Relaxed crystal structures

Fe2CoAl (F-43m), relaxed in r2SCAN:
{"group": "F-43m", "cell": {"a": 5.714}, "sites": [["Al", "4a", 0, 0, 0], ["Fe", "4b", 0.5, 0.5, 0.5], ["Fe", "4c", 0.25, 0.25, 0.25], ["Co", "4d", 0.75, 0.75, 0.75]]}

Fe3Co4Al (Im-3m), relaxed in r2SCAN:
{"group": "Im-3m", "cell": {"a": 5.676}, "sites": [["Al", "2a", 0, 0, 0], ["Fe", "6b", 0, 0.5, 0.5], ["Co", "8c", 0.25, 0.25, 0.25]]}

Fe4Co3Al (Im-3m), relaxed in r2SCAN:
{"group": "Im-3m", "cell": {"a": 5.735}, "sites": [["Al", "2a", 0, 0, 0], ["Co", "6b", 0, 0.5, 0.5], ["Fe", "8c", 0.25, 0.25, 0.25]]}

Mn3Co4Al (Im-3m), relaxed in r2SCAN:
{"group": "Im-3m", "cell": {"a": 5.671}, "sites": [["Al", "2a", 0, 0, 0], ["Mn", "6b", 0, 0.5, 0.5], ["Co", "8c", 0.25, 0.25, 0.25]]}

Mn4Co3Al (Im-3m), relaxed in r2SCAN:
{"group": "Im-3m", "cell": {"a": 5.779}, "sites": [["Al", "2a", 0, 0, 0], ["Co", "6b", 0, 0.5, 0.5], ["Mn", "8c", 0.25, 0.25, 0.25]]}

Mn4Co3Al (Amm2), relaxed in r2SCAN:
{"group": "Amm2", "cell": {"a": 4.082, "b": 8.116, "c": 5.884}, "sites": [["Mn", "2a", 0, 0, 0], ["Mn", "2b", 0.5, 0, 0.2512], ["Mn", "4d", 0, 0.2439, 0.7374], ["Co", "2a", 0, 0, 0.4808], ["Co", "4e", 0.5, 0.2425, 0.9861], ["Al", "2b", 0.5, 0, 0.7134]]}

Mn4Co3Al (R3m), relaxed in r2SCAN:
{"group": "R3m", "cell": {"a": 4.101, "c": 20.088}, "sites": [["Mn", "3a", 0, 0, 0], ["Mn", "3a", 0, 0, 0.1251], ["Mn", "3a", 0, 0, 0.2556], ["Mn", "3a", 0, 0, 0.7506], ["Co", "3a", 0, 0, 0.3794], ["Co", "3a", 0, 0, 0.6295], ["Co", "3a", 0, 0, 0.8767], ["Al", "3a", 0, 0, 0.5099]]}
